Relaxed crystal structures

ReP2O7 (Pnnm), relaxed in r2SCAN:
{"group": "Pnnm", "cell": {"a": 6.659, "b": 8.275, "c": 5.295}, "sites": [["Re", "2a", 0, 0, 0], ["P", "4g", 0.193, 0.3905, 0], ["O", "2c", 0, 0.5, 0], ["O", "4g", 0.1247, 0.2175, 0], ["O", "8h", 0.1945, 0.9298, 0.2616]]}

ReP2O7 (P21), relaxed in r2SCAN:
{"group": "P2_1", "cell": {"a": 4.882, "b": 8.099, "c": 7.052, "beta": 106.96}, "sites": [["Re", "2a", 0.2173, 0.25, 0.2285], ["P", "2a", 0.7739, 0.485, 0.3931], ["P", "2a", 0.6054, 0.0638, 0.9929], ["O", "2a", 0.4127, 0.0661, 0.1275], ["O", "2a", 0.8344, 0.1956, 0.0403], ["O", "2a", 0.0389, 0.4395, 0.3336], ["O", "2a", 0.5943, 0.3335, 0.4063], ["O", "2a", 0.1398, 0.0882, 0.4212], ["O", "2a", 0.2773, 0.3903, 0.011], ["O", "2a", 0.583, 0.6065, 0.2277]]}

WP2O7 (P21/c), relaxed in r2SCAN:
{"group": "P2_1/c", "cell": {"a": 5.234, "b": 8.253, "c": 8.155, "beta": 126.8}, "sites": [["W", "2a", 0, 0, 0], ["P", "4e", 0.2253, 0.1098, 0.6936], ["O", "2c", 0, 0, 0.5], ["O", "4e", 0.1162, 0.2168, 0.1301], ["O", "4e", 0.1833, 0.0564, 0.8535], ["O", "4e", 0.4404, 0.5857, 0.7409]]}

AgP2O6 (Pbam), relaxed in r2SCAN:
{"group": "Pbam", "cell": {"a": 4.518, "b": 10.885, "c": 5.462}, "sites": [["Ag", "2a", 0, 0, 0], ["P", "4h", 0.1646, 0.1638, 0.5], ["O", "4h", 0.326, 0.295, 0.5], ["O", "8i", 0.2366, 0.0999, 0.266]]}

AuP2O6 (Pbam), relaxed in r2SCAN:
{"group": "Pbam", "cell": {"a": 4.528, "b": 10.894, "c": 5.457}, "sites": [["Au", "2a", 0, 0, 0], ["P", "4h", 0.1685, 0.1641, 0.5], ["O", "4h", 0.3309, 0.2948, 0.5], ["O", "8i", 0.2412, 0.1, 0.266]]}

AgP2O6 (P21/c), relaxed in r2SCAN:
{"group": "P2_1/c", "cell": {"a": 5.101, "b": 10.843, "c": 4.629, "beta": 96.44}, "sites": [["Ag", "2a", 0, 0, 0], ["P", "4e", 0.5213, 0.1674, 0.163], ["O", "4e", 0.23, 0.1521, 0.1607], ["O", "4e", 0.3046, 0.5597, 0.2492], ["O", "4e", 0.3955, 0.714, 0.641]]}

AgP2O6 (Pmc21), relaxed in r2SCAN:
{"group": "Pmc2_1", "cell": {"a": 5.54, "b": 6.615, "c": 8.831}, "sites": [["Ag", "2a", 0, 0.7219, 0.083], ["P", "2b", 0.5, 0.9137, 0.1931], ["P", "2b", 0.5, 0.7485, 0.9032], ["O", "4c", 0.2691, 0.8142, 0.2402], ["O", "4c", 0.2694, 0.6341, 0.924], ["O", "2b", 0.5, 0.9447, 0.0124], ["O", "2b", 0.5, 0.146, 0.2411]]}

AgP2O6 (P21), relaxed in r2SCAN:
{"group": "P2_1", "cell": {"a": 5.553, "b": 8.845, "c": 6.156, "beta": 100.2}, "sites": [["Ag", "2a", 0.9315, 0.083, 0.6998], ["P", "2a", 0.4725, 0.1915, 0.9091], ["P", "2a", 0.4387, 0.9036, 0.7263], ["O", "2a", 0.2159, 0.2395, 0.8188], ["O", "2a", 0.6693, 0.2373, 0.7843], ["O", "2a", 0.1846, 0.9269, 0.6016], ["O", "2a", 0.646, 0.9236, 0.6036], ["O", "2a", 0.4814, 0.0111, 0.9426], ["O", "2a", 0.5455, 0.2405, 0.1618]]}

Ag3P2O7 (Cmm2), relaxed in r2SCAN:
{"group": "Cmm2", "cell": {"a": 5.673, "b": 13.45, "c": 4.898}, "sites": [["Ag", "2a", 0, 0, 0], ["Ag", "4c", 0.25, 0.25, 0.2949], ["P", "4e", 0, 0.3922, 0.8403], ["O", "2b", 0, 0.5, 0.6947], ["O", "4e", 0, 0.3166, 0.6156], ["O", "8f", 0.224, 0.3881, 0.0177]]}

AgP2O6 (P2/m), relaxed in r2SCAN:
{"group": "P2/m", "cell": {"a": 7.183, "b": 7.581, "c": 5.493, "beta": 110.46}, "sites": [["Ag", "1d", 0.5, 0, 0], ["Ag", "1f", 0, 0.5, 0.5], ["P", "4o", 0.1841, 0.1951, 0.2373], ["O", "4o", 0.1976, 0.3011, 0.4713], ["O", "4o", 0.3654, 0.1897, 0.1652], ["O", "2m", 0.1098, 0, 0.2735], ["O", "2i", 0, 0.2703, 0]]}

CuP2O6 (Pbam), relaxed in r2SCAN:
{"group": "Pbam", "cell": {"a": 4.526, "b": 10.748, "c": 5.211}, "sites": [["Cu", "2a", 0, 0, 0], ["P", "4h", 0.1276, 0.1627, 0.5], ["O", "4h", 0.2903, 0.2946, 0.5], ["O", "8i", 0.1965, 0.098, 0.2546]]}
